Relaxed structures from a DFT study of these cases:
- an O vacancy near the interface of amorphous Al2O3 on amorphous In3GaZn2O8
- an O vacancy with 2 N in place of 2 O beside it near the interface of amorphous Al2O3 on amorphous In3GaZn2O8

They can include metastable forms and reference structures, such as a clean host or a free molecule. Learned potentials proposed many of the starting structures, and made any amorphous part.

A periodic cell (Al52Ga10In30N2O155Zn20, charge +1, net moment 1 μB), relaxed in r2SCAN:
269
Lattice="11 0 0 0 11 0 0 0 26.1985" pbc="T T T"
O 1.036 4.906 0.017
O 0.421 10.117 0.198
In 8.332 3.428 0.318
O 7.58 9.379 0.255
In 2.579 3.565 0.629
O 5.611 7.014 0.61
Zn 3.614 0.244 0.713
Zn 6.914 0.133 0.798
O 9.29 5.11 0.983
Ga 5.748 5.107 1.052
In 3.531 7.338 1.104
In 9.449 9.173 1.12
O 5.989 3.06 1.155
O 1.4 7.794 1.195
In 0.017 6.228 1.337
O 3.862 5.088 1.401
Zn 0.07 2.221 1.584
O 9.207 2.15 1.67
O 3.347 9.582 1.664
O 3.369 1.891 1.815
Zn 1.405 9.723 2.001
O 9.453 7.471 2.398
O 5.928 10.893 2.473
O 0.896 0.617 2.632
O 1.342 3.333 2.58
O 6.597 5.485 2.728
Zn 8.518 5.629 2.682
O 8.892 10.471 2.656
In 5.3 1.954 2.795
O 4.055 7.127 3.156
Ga 2.277 1.688 3.426
Zn 4.041 5.01 3.389
Zn 8.884 2.599 3.49
O 0.579 6.371 3.544
In 4.332 9.495 3.474
Ga 10.38 10.966 3.628
O 0.27 9.302 3.703
O 7.16 1.881 3.873
O 9.442 4.39 3.975
O 3.694 0.494 4.108
Ga 10.224 7.623 4.124
O 4.683 3.396 4.201
In 7.281 10.626 4.205
In 0.61 4.292 4.324
Zn 2.385 7.014 4.253
In 6.364 6.678 4.472
O 5.991 8.878 4.61
O 10.057 1.429 4.654
O 2.572 5.155 4.785
O 8.49 7.029 4.933
O 1.806 2.323 5.141
O 3.027 8.676 5.079
Zn 1.239 9.294 5.428
In 6.388 2.781 5.603
O 8.882 10.058 5.558
O 6.851 4.83 5.754
Zn 4.346 0.706 5.882
O 10.851 7.901 5.937
O 6.421 0.549 5.99
In 8.915 4.861 6.023
O 5.072 6.568 6.106
In 3.112 3.79 6.183
O 0.009 4.583 6.324
In 9.256 0.928 6.518
In 4.672 8.484 6.538
O 4.607 2.458 6.733
O 8.282 2.828 6.745
Zn 1.341 1.257 6.828
In 8.717 8.294 6.765
O 1.331 10.27 7.036
Zn 0.213 6.291 7.099
O 4.345 10.406 7.306
Zn 5.82 5.306 7.42
O 9.179 6.343 7.594
O 6.769 8.661 7.683
O 2.117 2.804 7.836
O 10.721 1.402 7.957
O 3.988 4.785 8.025
In 6.372 10.805 8.036
Ga 0.769 8.943 8.219
O 8.332 0.396 8.347
O 1.352 7.168 8.313
O 4.048 8.026 8.61
O 9.92 9.04 8.623
In 4.099 2.711 8.832
In 7.889 2.699 8.819
O 6.001 1.702 8.962
O 6.913 4.651 8.977
In 0.54 3.039 9.17
In 3.466 10.032 9.202
Zn 8.671 5.582 9.285
In 3.1 6.23 9.282
O 9.626 3.851 9.612
In 5.999 7.914 9.621
O 3.246 1.004 9.662
In 9.833 0.245 9.783
O 1.405 9.721 9.776
O 5.537 9.938 10.025
O 7.886 7.285 10.236
Ga 9.488 8.217 10.233
O 2.035 4.34 10.343
O 5.018 6.308 10.601
O 0.173 1.54 10.675
O 8.121 1.633 10.729
O 4.781 3.264 10.813
Zn 6.077 1.63 10.914
Zn 6.176 4.718 10.949
Zn 1.966 0.779 11.036
O 10.238 6.734 11.013
O 2.373 7.076 11.16
O 9.752 9.698 11.343
Zn 1.44 8.749 11.433
In 0.897 5.651 11.613
In 9.286 2.945 11.775
Ga 3.225 3.55 11.81
O 2.981 10.102 11.839
Zn 5.038 10.098 11.928
Zn 8.476 6.362 12.077
N 7.706 4.58 12.264
O 10.904 3.996 12.379
O 5.436 0.886 12.528
O 2.353 2.059 12.462
In 4.044 6.767 12.534
O 5.411 8.382 12.741
O 3.628 4.841 12.964
Ga 9.85 9.218 13.182
O 8.477 7.939 13.251
O 0.64 8.648 13.318
O 10.098 1.574 13.362
Ga 0.942 1.741 13.608
O 0.889 5.877 13.723
In 2.688 9.767 13.814
Ga 6.098 1.323 14.137
Al 0.009 4.438 14.078
Al 7.777 4.419 14.109
O 2.956 7.697 14.124
In 6.784 8.533 14.307
N 7.53 2.547 14.442
O 1.44 0.226 14.598
O 9.431 4.866 14.716
Al 1.048 7.298 14.667
O 0.957 3.161 14.778
O 9.499 10.095 14.783
O 6.46 10.557 14.775
In 9.195 1.207 15.247
O 7.169 5.758 15.16
O 10.352 7.431 15.472
Al 8.929 6.31 15.849
O 3.104 9.533 15.843
O 5.296 1.562 15.894
O 5.623 7.782 15.898
O 4.041 5.917 15.99
Al 3.547 7.685 15.972
O 1.836 6.908 16.223
Al 9.845 9.004 16.157
Al 5.737 5.897 16.312
Al 1.807 10.67 16.336
O 2.979 3.564 16.428
Al 6.228 0.112 16.458
Al 1.264 2.791 16.515
O 8.229 8.188 16.501
O 10.402 2.201 16.666
Al 2.486 5.265 16.676
O 7.934 0.417 16.857
Al 4.549 2.907 16.881
O 0.301 9.797 16.936
O 2.001 1.26 16.97
O 5.801 4.191 17.049
O 0.615 4.375 17.165
O 8.883 5.233 17.295
Al 6.636 8.264 17.424
O 5.56 9.836 17.425
Al 9.837 3.699 17.47
O 8.083 2.952 17.837
O 6.618 6.424 17.902
O 3.807 7.841 17.875
Al 7.303 4.538 18.003
O 2.601 10.354 18.262
Al 7.988 1.31 18.387
O 4.271 2.063 18.408
Al 4.1 9.477 18.351
O 2.559 5.38 18.465
Al 2.577 1.238 18.744
Al 0.835 9.68 18.7
O 1.452 2.647 18.96
Al 2.701 7.026 18.974
O 6.515 0.633 19.13
Al 1.129 4.456 19.091
O 1.334 8.07 19.209
O 6.906 8.563 19.188
O 10.168 3.56 19.271
O 10.161 9.135 19.302
O 9.351 0.971 19.445
O 0.024 5.808 19.505
O 0.763 0.246 19.638
Al 10.909 1.932 19.635
Al 7.245 6.832 19.67
O 7.538 4.822 19.798
Al 5.123 1.581 19.914
Al 10.68 7.497 19.974
Al 9.455 5.093 20.099
O 8.932 6.863 20.145
O 4.579 9.407 20.132
Al 6.436 10.001 20.266
Al 9.531 10.414 20.29
O 3.424 0.942 20.389
O 3.447 6.839 20.558
O 5.943 6.422 20.836
O 5.974 2.877 20.902
O 1.819 4.4 20.954
O 8.013 10.216 21.076
Al 6.145 4.68 21.279
Al 4.847 7.801 21.282
O 5.627 0.396 21.373
O 0.423 1.946 21.373
Al 0.956 0.221 21.528
Al 3.835 10.537 21.47
Al 2.992 5.535 21.647
O 2.126 9.877 21.578
O 0.224 7.436 21.679
O 9.832 4.68 21.793
O 10.43 10.397 21.79
O 6.214 8.778 21.927
Al 1.422 3.131 22.123
Al 6.48 1.736 22.23
O 4.402 4.568 22.163
Al 1.775 8.183 22.418
Al 0.248 5.769 22.624
O 3.69 8.292 22.604
Al 7.626 9.472 22.627
O 8.175 2.124 22.703
O 7.209 4.768 22.796
O 2.837 2.388 22.94
Al 8.768 3.851 22.937
O 2.012 6.354 22.858
O 4.032 10.901 23.296
O 0.799 4.083 23.414
O 1.05 0.441 23.453
Al 4.181 3.399 23.492
O 9.032 8.798 23.48
Al 10.479 9.927 23.461
O 7.088 10.909 23.639
O 5.625 2.366 23.657
Al 2.703 0.871 23.866
O 0.815 8.819 23.901
O 10.243 5.954 24.067
O 5.057 6.339 24.064
Al 8.377 1.143 24.221
Al 6.599 5.651 24.24
Al 4.16 7.788 24.213
Al 5.433 10.661 24.353
Al 9.334 7.336 24.508
O 9.838 0.234 24.572
O 9.342 3.496 24.582
O 5.409 8.967 24.829
O 7.628 6.988 24.856
Al 0.025 4.064 24.985
Al 0.546 0.658 25.314
O 4.027 3.325 25.267
O 2.848 7.957 25.361
O 2.372 0.693 25.541
O 7.474 1.685 25.636
Al 5.7 2.517 25.584
O 6.594 4.47 25.563
Al 1.091 8.467 25.661
O 5.223 0.66 25.81
O 0.434 2.386 25.834
Al 6.584 8.082 25.836
O 10.3 7.826 25.906

A periodic cell (Al52Ga10In30N2O155Zn20, charge +4, net moment 2 μB), relaxed in HSE06:
269
Lattice="11 0 0 0 11 0 0 0 26.1985" pbc="T T T"
O 7.542 9.46 0.246
O 0.318 10.036 0.202
In 8.235 3.514 0.396
O 5.415 7.132 0.366
In 2.562 3.708 0.628
Zn 3.622 0.299 0.731
Zn 6.937 0.227 0.778
O 9.185 5.182 0.984
Ga 5.698 5.288 0.977
O 6.046 3.23 1.11
In 3.421 7.428 1.102
O 1.294 7.69 1.147
In 9.387 9.084 1.066
O 3.84 5.19 1.386
In 0.066 5.991 1.401
Zn 0.063 2.395 1.603
O 9.199 2.235 1.677
O 3.261 9.639 1.718
O 3.297 2.006 1.878
Zn 1.326 9.7 1.944
O 1.035 3.951 2.275
O 5.837 0.128 2.393
O 9.434 7.474 2.375
O 0.854 0.765 2.547
O 8.836 10.504 2.544
In 5.357 2.132 2.717
O 6.48 5.715 2.671
Zn 8.42 5.732 2.692
O 3.93 7.222 3.142
Ga 2.333 1.523 3.436
Zn 4.07 5.12 3.379
Ga 10.305 0.083 3.469
Zn 8.873 2.7 3.5
In 4.233 9.431 3.548
O 0.53 6.47 3.606
O 0.205 9.418 3.604
O 7.156 1.957 3.907
O 9.397 4.49 3.995
Ga 10.17 7.713 4.07
In 7.223 10.686 4.084
O 4.686 3.462 4.157
Zn 2.287 7.058 4.232
O 6.094 8.925 4.19
O 3.468 0.306 4.262
In 0.596 4.406 4.308
In 6.329 6.88 4.523
O 10.042 1.474 4.601
O 2.621 5.236 4.817
O 1.743 2.54 4.868
O 8.469 7.092 4.943
O 2.885 8.656 5.176
Zn 1.128 9.452 5.334
O 8.765 10.162 5.532
In 6.293 2.853 5.57
O 6.781 4.96 5.658
O 6.295 0.507 5.93
O 10.755 8.081 5.874
Zn 4.277 0.503 5.983
In 8.883 4.995 6.01
In 3.098 3.813 6.14
O 0.019 4.792 6.312
O 5.145 6.931 6.272
In 9.097 1.034 6.418
Zn 1.131 1.518 6.468
O 4.507 2.368 6.604
O 8.103 2.941 6.746
In 8.764 8.37 6.696
O 1.213 10.591 6.831
Zn 0.277 6.543 7.032
In 3.788 8.224 7.029
Zn 5.786 5.418 7.283
O 10.601 1.74 7.59
O 9.243 6.431 7.634
O 4.266 10.281 7.575
O 2.087 2.796 7.705
O 7.1 8.786 7.85
O 1.668 7.738 7.854
In 6.372 10.787 7.917
O 4.125 4.663 8.1
Ga 0.844 9.446 8.175
O 8.277 0.541 8.324
In 3.986 2.512 8.66
In 7.748 2.733 8.819
O 10.115 9.216 8.879
O 5.913 1.668 8.967
In 0.336 3.007 8.967
O 6.76 4.838 8.959
O 4.235 7.963 9.114
Zn 8.586 5.589 9.265
In 6.368 8.015 9.572
O 9.417 3.808 9.687
In 3.815 10.095 9.709
Zn 2.182 7.456 9.762
O 1.732 9.672 9.796
O 3.176 1.103 10.013
In 4.759 5.186 10.041
In 9.272 10.979 10.025
O 5.918 10.004 10.181
O 1.658 3.653 10.415
O 8.377 7.26 10.388
Ga 10.078 8.046 10.373
O 10.761 1.349 10.484
O 0.436 6.874 10.625
Zn 1.418 0.403 10.691
O 4.604 3.237 10.718
O 7.99 1.563 10.84
Zn 6.018 1.816 10.993
O 3.111 6.27 11.021
O 5.877 6.6 11.146
Ga 2.941 2.673 11.454
O 9.781 9.478 11.597
In 9.492 2.697 11.716
In 1.338 5.256 11.766
O 3.605 9.451 11.924
Zn 5.497 10.212 12.128
Zn 7.524 7.232 12.159
In 4.321 7.444 12.309
O 2.077 1.255 12.35
O 10.622 4.188 12.534
O 5.377 1.028 12.663
O 2.938 4.062 12.702
O 6.132 8.568 12.896
N 7.601 3.322 13.011
Ga 9.946 8.94 13.373
O 10.104 1.523 13.528
Ga 0.951 1.436 13.728
O 8.572 7.706 13.685
O 0.648 8.348 13.738
In 2.484 9.511 13.696
N 7.287 2.822 14.146
O 3.351 7.594 14.06
Al 10.959 4.211 14.24
O 1.082 5.558 14.176
Ga 5.998 1.35 14.318
Zn 2.898 4.154 14.496
In 7.069 8.845 14.719
O 1.34 10.952 14.7
O 1.107 2.943 14.793
O 9.479 9.903 14.937
Al 0.837 7.084 14.977
O 6.593 10.795 15.11
O 9.599 4.365 15.333
In 9.498 0.961 15.416
Al 7.887 3.961 15.461
O 7.298 5.632 15.578
O 3.197 9.491 15.748
O 4.032 5.885 15.949
O 10.294 7.303 15.874
Al 3.653 7.728 15.895
O 5.332 1.734 16.035
O 5.692 7.796 16.005
Al 8.757 6.531 16.297
O 1.947 7.045 16.31
O 3.037 3.639 16.363
Al 9.921 8.979 16.413
Al 1.944 10.562 16.402
Al 5.693 5.96 16.467
Al 1.312 2.727 16.682
O 8.196 8.284 16.726
O 10.526 2.196 16.783
Al 2.437 5.387 16.817
Al 6.377 0.463 16.908
O 8.196 0.579 16.939
O 2.124 1.209 16.974
O 0.769 4.47 17.046
O 0.382 9.771 17.024
Al 4.555 2.95 17.079
O 8.046 3.24 17.11
Al 9.994 3.932 17.224
O 5.708 4.285 17.246
O 8.98 5.421 17.647
Al 6.53 8.316 17.601
O 5.668 9.978 17.604
O 3.992 7.83 17.95
O 6.628 6.452 18.01
Al 7.281 4.663 18.071
O 2.636 10.266 18.245
Al 8.259 1.762 18.292
Al 4.173 9.498 18.427
O 6.514 1.443 18.555
O 4.056 2.19 18.559
O 2.718 5.422 18.556
Al 2.509 1.17 18.842
O 1.351 2.726 18.828
Al 0.926 9.612 18.783
O 9.735 3.336 19.008
Al 2.927 7.067 19.151
O 1.411 7.945 19.227
Al 1.398 4.477 19.266
O 6.844 8.501 19.326
O 10.234 9.072 19.294
O 9.311 0.9 19.433
O 0.83 0.316 19.513
Al 10.821 1.924 19.524
O 0.071 5.599 19.485
O 7.492 4.712 19.821
Al 7.254 6.81 19.78
Al 5.164 1.651 19.886
Al 9.413 4.97 19.939
Al 10.712 7.368 19.917
O 8.974 6.766 20.036
O 4.528 9.415 20.173
Al 9.435 10.321 20.239
O 3.405 0.839 20.446
Al 6.308 9.732 20.524
O 3.547 6.768 20.774
O 5.93 0.449 21.025
O 5.894 2.894 20.999
O 1.952 4.316 20.994
O 6.029 6.368 20.968
O 7.986 9.988 21.055
O 0.403 1.983 21.24
Al 0.879 0.252 21.448
Al 6.162 4.619 21.361
O 1.889 9.781 21.409
Al 3.608 10.304 21.457
O 9.854 4.595 21.614
O 0.137 7.381 21.631
O 10.338 10.48 21.724
Al 2.971 5.495 21.833
Al 4.925 7.5 21.837
Al 1.35 3.098 22.133
O 6.144 8.8 22.1
Al 6.593 1.678 22.225
O 4.398 4.577 22.351
Al 1.628 8.167 22.406
Al 0.083 5.755 22.552
O 3.519 8.503 22.615
O 8.202 2.341 22.683
Al 7.604 9.578 22.715
O 7.187 4.862 22.844
O 1.864 6.344 22.887
O 2.728 2.403 23.01
Al 8.838 4.146 23.009
O 4.039 10.989 23.131
O 1.024 0.418 23.337
O 0.628 4.078 23.351
Al 10.44 10.028 23.414
O 7.054 0.109 23.489
Al 4.157 3.284 23.509
O 9 8.906 23.516
O 5.053 6.77 23.586
O 5.578 2.244 23.651
O 9.728 5.872 23.73
Al 2.654 0.816 23.807
O 0.714 8.834 23.861
Al 6.459 5.834 24.148
Al 8.591 1.565 24.25
Al 4.07 8.114 24.248
Al 5.427 10.948 24.273
Al 9.193 7.363 24.428
O 9.864 0.357 24.549
O 9.366 3.351 24.623
O 7.468 7.158 24.791
O 5.336 9.238 24.825
Al 0.092 3.799 24.985
O 3.999 3.335 25.277
Al 0.551 0.561 25.363
O 2.757 8.028 25.355
O 2.365 0.472 25.467
O 6.419 4.66 25.468
O 7.458 1.81 25.61
Al 5.691 2.594 25.569
Al 0.959 8.389 25.625
O 5.191 0.791 25.824
O 0.545 2.287 25.849
O 10.223 7.73 25.793
Al 6.485 8.27 25.785
O 1 4.916 25.985

A periodic cell (Al52Ga10In30N2O155Zn20, charge +3, net moment 1 μB), relaxed in HSE06:
269
Lattice="11 0 0 0 11 0 0 0 26.1985" pbc="T T T"
O 0.317 10.056 0.211
O 7.531 9.466 0.255
In 8.227 3.531 0.378
O 5.415 7.133 0.371
In 2.552 3.714 0.618
Zn 3.621 0.313 0.733
Zn 6.925 0.241 0.764
O 9.182 5.193 0.984
Ga 5.691 5.289 0.975
O 6.028 3.239 1.099
In 3.419 7.433 1.105
In 9.386 9.107 1.064
O 1.292 7.709 1.154
O 3.831 5.195 1.386
In 0.057 6.012 1.393
Zn 0.05 2.405 1.599
O 9.183 2.255 1.67
O 3.26 9.649 1.717
O 3.291 2.018 1.88
Zn 1.325 9.724 1.946
O 1.033 3.954 2.274
O 5.832 0.139 2.386
O 9.429 7.491 2.372
O 8.834 10.52 2.546
O 0.848 0.782 2.554
In 5.354 2.143 2.711
O 6.478 5.72 2.667
Zn 8.416 5.743 2.689
O 3.926 7.229 3.144
Ga 2.328 1.542 3.441
Zn 4.061 5.122 3.38
Ga 10.3 0.094 3.477
Zn 8.861 2.712 3.494
In 4.227 9.442 3.549
O 0.526 6.481 3.599
O 0.204 9.431 3.606
O 7.149 1.965 3.908
O 9.391 4.5 3.991
Ga 10.166 7.724 4.066
In 7.217 10.699 4.08
O 4.686 3.468 4.15
Zn 2.281 7.067 4.233
O 6.09 8.934 4.181
O 3.456 0.314 4.261
In 0.593 4.415 4.299
In 6.327 6.888 4.516
O 10.034 1.493 4.599
O 2.618 5.245 4.818
O 1.738 2.554 4.877
O 8.465 7.106 4.937
O 2.877 8.668 5.174
Zn 1.124 9.469 5.339
O 8.765 10.175 5.523
In 6.278 2.858 5.573
O 6.78 4.968 5.646
O 6.28 0.511 5.925
O 10.752 8.093 5.868
Zn 4.262 0.51 5.986
In 8.881 4.998 6.008
In 3.075 3.84 6.171
O 0.02 4.813 6.295
O 5.131 6.93 6.255
In 9.097 1.047 6.419
Zn 1.119 1.546 6.487
O 4.484 2.375 6.598
O 8.088 2.947 6.743
In 8.765 8.383 6.694
O 1.192 10.613 6.834
Zn 0.272 6.557 7.031
In 3.787 8.231 7.026
Zn 5.789 5.426 7.273
O 10.582 1.791 7.591
O 9.241 6.437 7.622
O 4.258 10.283 7.571
O 2.073 2.809 7.728
O 1.667 7.75 7.849
O 7.083 8.784 7.826
In 6.367 10.791 7.915
O 4.12 4.667 8.08
Ga 0.847 9.461 8.182
O 8.281 0.527 8.31
In 3.979 2.504 8.662
In 7.757 2.734 8.825
O 5.913 1.673 8.948
O 6.758 4.846 8.939
O 10.116 9.22 8.867
In 0.327 3.003 9.024
O 4.237 7.961 9.103
Zn 8.589 5.592 9.259
In 6.37 8.018 9.56
O 9.406 3.822 9.7
In 3.816 10.088 9.72
Zn 2.18 7.459 9.762
O 1.728 9.678 9.804
O 3.186 1.091 10.005
In 4.753 5.185 10.023
In 9.28 10.994 10.024
O 5.922 10.003 10.176
O 1.685 3.684 10.424
O 8.388 7.278 10.356
Ga 10.091 8.063 10.374
O 10.765 1.362 10.482
O 0.44 6.881 10.626
Zn 1.429 0.422 10.71
O 4.61 3.236 10.707
O 7.982 1.56 10.807
Zn 6.016 1.794 10.982
O 3.117 6.272 11.007
O 5.897 6.582 11.118
Ga 2.95 2.707 11.477
O 9.8 9.496 11.587
In 9.436 2.694 11.784
In 1.345 5.275 11.801
O 3.62 9.422 11.919
Zn 7.55 7.26 12.123
Zn 5.499 10.203 12.146
O 2.091 1.294 12.347
In 4.35 7.414 12.302
O 10.658 4.169 12.544
O 5.404 1.028 12.657
O 2.99 4.103 12.716
O 6.148 8.542 12.867
N 7.873 3.356 13.256
Ga 9.957 8.987 13.382
O 10.145 1.472 13.49
O 8.601 7.717 13.641
Ga 0.966 1.401 13.746
In 2.507 9.435 13.703
O 0.638 8.329 13.76
O 3.399 7.535 14.058
O 1.077 5.57 14.167
Ga 6.069 1.3 14.313
Al 0.011 4.191 14.253
N 7.507 2.557 14.355
Zn 2.934 4.11 14.511
In 7.071 8.766 14.716
O 1.402 10.903 14.653
O 1.142 2.922 14.796
Al 8.011 4.233 14.859
O 9.442 9.963 14.908
Al 0.793 7.069 15.015
O 6.46 10.668 15.086
In 9.279 1.119 15.343
O 9.664 4.351 15.373
O 7.351 5.704 15.521
O 3.183 9.414 15.758
O 10.261 7.339 15.91
Al 3.663 7.664 15.912
O 5.316 1.669 16.019
O 4.058 5.831 15.986
O 5.687 7.732 16.003
O 1.948 6.984 16.305
O 3.058 3.61 16.366
Al 8.753 6.559 16.427
Al 9.882 9.053 16.386
Al 1.952 10.533 16.366
Al 5.733 5.901 16.476
Al 1.315 2.679 16.703
O 8.177 8.307 16.747
O 10.529 2.141 16.762
Al 2.448 5.336 16.843
Al 6.27 0.328 16.857
O 8.108 0.424 16.907
O 2.179 1.175 16.905
Al 4.588 2.92 17.049
O 0.381 9.774 17
O 0.768 4.427 17.083
O 5.794 4.22 17.216
Al 9.941 3.827 17.264
O 8.204 3.09 17.535
Al 6.499 8.276 17.601
O 5.583 9.866 17.565
O 8.989 5.375 17.685
O 6.668 6.417 17.991
O 3.942 7.766 17.961
Al 7.342 4.542 18.1
O 2.633 10.275 18.237
Al 8.107 1.517 18.297
Al 4.123 9.427 18.441
O 4.102 2.187 18.538
O 6.417 1.159 18.598
O 2.627 5.383 18.581
Al 0.907 9.653 18.749
Al 2.561 1.164 18.787
O 1.45 2.643 18.763
O 10.227 3.577 19.127
Al 2.838 7.026 19.148
Al 1.163 4.446 19.156
O 1.418 8.047 19.285
O 6.808 8.479 19.326
O 10.204 9.144 19.282
O 0.811 0.297 19.534
O 9.313 1 19.453
Al 10.894 1.941 19.511
O 0.098 5.822 19.501
Al 7.242 6.787 19.775
Al 5.127 1.598 19.899
O 7.541 4.739 19.856
Al 9.48 5.091 19.934
Al 10.693 7.491 19.966
O 8.952 6.851 20.066
O 4.513 9.408 20.18
Al 9.443 10.394 20.248
O 3.415 0.845 20.42
Al 6.292 9.726 20.511
O 3.526 6.772 20.752
O 1.844 4.32 20.937
O 5.92 2.872 20.959
O 6.004 6.349 20.953
O 7.968 10.05 21.027
O 5.858 0.421 21.11
O 0.413 1.969 21.247
Al 6.179 4.605 21.332
Al 0.875 0.257 21.462
O 1.92 9.831 21.487
Al 3.638 10.342 21.458
O 9.855 4.668 21.621
Al 2.922 5.466 21.741
O 0.102 7.473 21.688
O 10.327 10.496 21.745
Al 4.908 7.484 21.821
Al 1.33 3.119 22.115
O 6.162 8.778 22.086
Al 6.58 1.684 22.228
O 4.358 4.562 22.291
Al 1.641 8.188 22.42
Al 0.079 5.79 22.543
O 3.53 8.483 22.627
O 8.2 2.339 22.677
Al 7.604 9.592 22.69
O 7.186 4.855 22.836
O 1.857 6.342 22.838
O 2.71 2.402 22.995
Al 8.845 4.156 22.992
O 4.025 10.993 23.157
O 0.991 0.435 23.386
O 0.619 4.084 23.352
Al 10.438 10.036 23.432
O 7.051 0.109 23.505
Al 4.133 3.301 23.486
O 8.991 8.918 23.513
O 5.571 2.282 23.639
O 5.063 6.749 23.587
Al 2.638 0.826 23.815
O 9.743 5.882 23.759
O 0.724 8.853 23.887
Al 6.474 5.833 24.14
Al 8.576 1.565 24.247
Al 4.076 8.084 24.249
Al 5.42 10.928 24.276
Al 9.196 7.378 24.428
O 9.838 0.356 24.573
O 9.355 3.36 24.617
O 7.474 7.157 24.799
O 5.331 9.224 24.829
Al 0.079 3.821 24.979
O 3.986 3.353 25.262
Al 0.542 0.581 25.355
O 2.759 8.013 25.359
O 2.36 0.501 25.483
Al 5.679 2.608 25.549
O 6.426 4.664 25.467
O 7.445 1.822 25.606
Al 0.962 8.405 25.634
O 5.184 0.799 25.813
O 10.22 7.751 25.801
Al 6.487 8.267 25.787
O 0.532 2.308 25.851
O 0.992 4.933 25.987
